Relaxed structures from a DFT study of the aqueous oxidation of the Si-Si bond of Si(OH)3-SiH3 (a cluster model of silicon) by H2O2; 4 further explicit waters, multistep oxidation

They can include metastable forms and fragments. Learned potentials proposed many of the starting structures.

The reactants' complex (16 H, 9 O and 2 Si atoms, singlet), relaxed in B3LYP-D4 in a continuum of water:
27
pbc="F F F"
O 1.361 -0.112 -0.409
Si 1.143 -1.013 0.966
O 0.394 -2.401 0.505
O 0.27 -0.148 2.055
Si 3.172 -1.595 1.974
O -3.102 0.265 0.909
O -1.982 1.114 1.22
O 1.279 2.559 -0.201
O -1.322 2.262 -1.101
O -2.005 -1.709 -0.602
O -0.632 -0.092 -2.283
H 1.435 0.878 -0.311
H -0.505 -2.298 0.102
H -0.569 0.29 1.757
H 2.953 -2.38 3.219
H 3.94 -0.37 2.324
H 3.999 -2.412 1.046
H -2.695 -0.484 0.393
H -1.804 1.596 0.362
H 0.365 2.64 -0.561
H 1.844 3.038 -0.827
H -1.92 2.865 -1.569
H -1.172 1.488 -1.698
H -2.638 -2.347 -0.965
H -1.634 -1.21 -1.373
H -0.363 -0.26 -3.199
H 0.186 -0.167 -1.731

The products' complex (16 H, 9 O and 2 Si atoms, singlet), relaxed in B3LYP-D4 in a continuum of water:
27
pbc="F F F"
O -1.753 -1.69 1.222
Si -0.827 -0.354 1.219
O 0.737 -0.751 1.459
O -1.014 0.431 -0.216
Si -1.982 2.043 2.873
O 0.662 2.498 -0.472
O -1.356 0.582 2.443
O 2.328 -0.841 -2.376
O -1.119 -3.404 -0.77
O 2.546 0.548 -0.073
O -0.399 -1.228 -2.328
H -1.535 -2.383 0.543
H 1.442 -0.277 0.947
H -0.458 1.25 -0.35
H -3.403 2.129 2.459
H -1.883 2.167 4.345
H -1.215 3.135 2.223
H 1.465 1.951 -0.297
H -0.327 -3.93 -0.58
H 2.567 -0.324 -3.16
H 1.352 -0.978 -2.445
H -0.829 -2.731 -1.432
H 3.47 0.629 0.208
H 0.581 3.089 0.292
H 2.556 0.05 -0.936
H -0.91 -1.05 -3.132
H -0.694 -0.558 -1.664

An intermediate (16 H, 9 O and 2 Si atoms, singlet), relaxed in B3LYP-D4 in a continuum of water:
27
pbc="F F F"
O 0.925 -0.362 0.773
Si 0.96 0.488 -0.757
O -0.692 0.944 -0.638
O 1.103 -0.98 -1.61
Si 2.664 1.862 0.16
O 0.485 1.035 -3.416
O 1.25 1.479 -2.229
O -2.349 -0.911 -0.033
O -0.88 -2.776 -1.035
O -0.268 0.597 2.981
O -2.407 -0.968 2.513
H 0.503 -1.235 0.759
H -1.005 1.513 -1.357
H 1.081 -0.842 -2.571
H 2.324 2.273 1.554
H 3.003 3.111 -0.577
H 3.932 1.079 0.261
H 1.124 1.218 -4.126
H -0.55 -3.442 -0.411
H -1.837 -1.731 -0.371
H -1.737 -0.116 -0.265
H -1.669 -0.348 2.771
H -0.093 -2.219 -1.272
H 0.221 0.328 2.155
H -0.465 1.539 2.863
H -3.218 -0.583 2.88
H -2.405 -0.956 1

An intermediate (16 H, 9 O and 2 Si atoms, singlet), relaxed in B3LYP-D4 in a continuum of water:
27
pbc="F F F"
O -0.659 0.882 0.726
Si 1.187 0.073 0.754
O 0.759 -0.369 2.306
O 0.754 -1.026 -0.423
Si 1.891 2.253 0.205
O 3.076 -1.803 1.185
O 2.879 -0.404 0.801
O -1.534 1.385 -1.733
O -1.781 -2.012 -0.488
O -2.588 -0.67 1.836
O 0.594 0.132 -2.936
H -1.024 1.081 -0.189
H 1.45 -0.869 2.766
H -0.186 -1.343 -0.449
H 1.057 2.82 -0.89
H 1.715 3.136 1.392
H 3.313 2.352 -0.217
H 2.777 -2.282 0.39
H -2.269 -1.637 -1.238
H -2.355 0.905 -1.92
H -0.841 0.939 -2.282
H -2.379 -1.091 2.686
H -2.19 -1.606 0.307
H -1.359 0.359 1.197
H -3.474 -0.29 1.947
H 0.769 -0.38 -2.112
H 0.418 -0.534 -3.617
